Relaxed structures: P42/mnm MgF2(100) on Fm-3m LiBr(110)

3 cells of MgF2(100) on 2 of LiBr(110), with [01-1] along [001]; the film is strained by +3.8% and −3.1% in the plane and +0.3% along its normal. The learned potential PET-MAD placed the film on the substrate, for up to three pairs of terminations. DFT then relaxed up to 6 Å on each side of the interface, with the rest of the substrate held and the rest of the film rigid, and the same atoms of each slab alone.

The interface (20 Br, 48 F, 20 Li and 24 Mg atoms), relaxed in r2SCAN+rVV10:
112
Lattice="0 5.4416 0 -7.6956 0 0 0 0 50.4" pbc="T T F"
Br -5.763 5.436 6.641
Br -1.915 5.436 6.641
Li -5.769 2.721 7.015
Li -1.921 2.721 7.015
Li -7.684 0.007 8.413
Li -3.836 0.007 8.413
Br -7.692 2.724 8.64
Br -3.844 2.724 8.64
Br -5.772 5.437 10.524
Br -1.925 5.437 10.524
Li -5.771 2.723 10.611
Li -1.923 2.723 10.611
Li -3.848 0 12.434
Li 0 0 12.434
Br -3.848 2.721 12.434
Br 0 2.721 12.434
Br -5.772 0 14.358
Br -1.924 0 14.358
Li -5.772 2.721 14.358
Li -1.924 2.721 14.358
Li -3.848 0 16.282
Li 0 0 16.282
Br -3.848 2.721 16.282
Br 0 2.721 16.282
Br -5.772 0 18.205
Br -1.924 0 18.205
Li -5.772 2.721 18.205
Li -1.924 2.721 18.205
Li -3.808 0.048 20.085
Br -3.826 2.745 20.112
Br -0.017 2.7 20.13
Li -0.026 5.405 20.084
Br -5.781 5.436 21.932
Li -5.75 2.726 22.019
Br -1.89 0.011 22.1
Li -2.005 2.685 22.195
Li -3.905 5.165 23.661
Li -7.364 0.343 23.945
Br -4.03 2.398 23.904
Br -7.618 3.116 23.933
F -3.989 4.941 25.492
F -6.81 0.747 25.692
F -1.912 2.513 26.079
Mg -0.034 2.402 26.509
Mg -5.046 0.733 26.587
Mg -2.569 4.215 26.664
F -5.823 2.417 27.324
F -0.672 4.247 27.333
F -3.267 0.491 27.545
F -5.806 5.07 28.027
F -0.636 1.461 28.118
F -3.333 3.265 28.135
Mg -2.502 1.594 28.925
Mg -5.126 3.395 28.929
Mg -7.638 5.218 28.887
F -4.354 1.744 29.792
F -6.92 3.56 29.766
F -1.749 5.365 29.791
F -6.892 0.837 30.363
F -1.771 2.656 30.375
F -4.352 4.465 30.378
Mg -5.096 0.674 31.242
Mg -7.662 2.488 31.242
Mg -2.531 4.302 31.242
F -3.305 0.483 32.135
F -5.87 2.296 32.135
F -0.74 4.11 32.135
F -0.741 1.388 32.649
F -3.306 3.202 32.649
F -5.872 5.016 32.649
Mg -2.531 1.581 33.543
Mg -5.096 3.395 33.543
Mg -7.662 5.208 33.543
F -4.322 1.772 34.437
F -6.887 3.586 34.437
F -1.757 5.4 34.437
F -6.888 0.865 34.952
F -1.758 2.679 34.952
F -4.323 4.492 34.952
Mg -5.096 0.674 35.844
Mg -7.662 2.488 35.844
Mg -2.531 4.302 35.844
F -3.305 0.483 36.737
F -5.87 2.296 36.737
F -0.74 4.11 36.737
F -0.741 1.388 37.251
F -3.306 3.202 37.251
F -5.872 5.016 37.251
Mg -2.531 1.581 38.145
Mg -5.096 3.395 38.145
Mg -7.662 5.208 38.145
F -4.335 1.751 39.024
F -6.9 3.565 39.024
F -1.769 5.378 39.024
F -6.902 0.84 39.593
F -1.772 2.654 39.593
F -4.337 4.468 39.593
Mg -5.095 0.674 40.464
Mg -7.66 2.488 40.464
Mg -2.53 4.302 40.464
F -3.27 0.532 41.32
F -5.836 2.346 41.32
F -0.705 4.16 41.32
F -0.674 1.485 41.983
F -3.239 3.299 41.983
F -5.804 5.112 41.983
Mg -2.567 1.526 42.822
Mg -5.133 3.34 42.822
Mg -0.002 5.154 42.822
F -1.637 0.12 43.762
F -4.202 1.934 43.762
F -6.767 3.748 43.762

The strained slab of P42/mnm MgF2(100) alone (48 F and 24 Mg atoms), relaxed in r2SCAN+rVV10:
72
Lattice="0 5.4416 0 -7.6956 0 0 0 0 32" pbc="T T F"
F -6.775 1.019 6.949
F -1.644 2.833 6.949
F -4.21 4.646 6.949
Mg -5.132 0.621 7.87
Mg -0.002 2.435 7.87
Mg -2.567 4.249 7.87
F -3.237 0.581 8.711
F -5.802 2.395 8.711
F -0.671 4.209 8.711
F -0.703 1.443 9.374
F -3.268 3.257 9.374
F -5.834 5.071 9.374
Mg -2.526 1.587 10.222
Mg -5.091 3.401 10.222
Mg -7.656 5.215 10.222
F -4.333 1.752 11.099
F -6.898 3.566 11.099
F -1.768 5.379 11.099
F -6.897 0.848 11.668
F -1.767 2.661 11.668
F -4.332 4.475 11.668
Mg -5.095 0.676 12.549
Mg -7.66 2.49 12.549
Mg -2.53 4.304 12.549
F -3.303 0.485 13.441
F -5.869 2.299 13.441
F -0.738 4.113 13.441
F -0.739 1.391 13.955
F -3.305 3.204 13.955
F -5.87 5.018 13.955
Mg -2.53 1.583 14.85
Mg -5.095 3.397 14.85
Mg -7.66 5.211 14.85
F -4.32 1.775 15.743
F -6.885 3.588 15.743
F -1.755 5.402 15.743
F -6.887 0.867 16.258
F -1.756 2.681 16.258
F -4.322 4.495 16.258
Mg -5.095 0.676 17.151
Mg -7.66 2.49 17.151
Mg -2.53 4.304 17.151
F -3.303 0.485 18.043
F -5.869 2.299 18.043
F -0.738 4.113 18.043
F -0.739 1.391 18.557
F -3.305 3.204 18.557
F -5.87 5.018 18.557
Mg -2.53 1.583 19.451
Mg -5.095 3.397 19.451
Mg -7.66 5.211 19.451
F -4.333 1.753 20.331
F -6.898 3.567 20.331
F -1.768 5.381 20.331
F -6.901 0.842 20.899
F -1.77 2.656 20.899
F -4.335 4.47 20.899
Mg -5.093 0.677 21.771
Mg -7.658 2.491 21.771
Mg -2.528 4.305 21.771
F -3.269 0.534 22.627
F -5.834 2.348 22.627
F -0.704 4.162 22.627
F -0.672 1.487 23.289
F -3.237 3.301 23.289
F -5.803 5.115 23.289
Mg -2.566 1.528 24.128
Mg -5.131 3.342 24.128
Mg -0.001 5.156 24.128
F -1.635 0.122 25.068
F -4.2 1.936 25.068
F -6.766 3.75 25.068
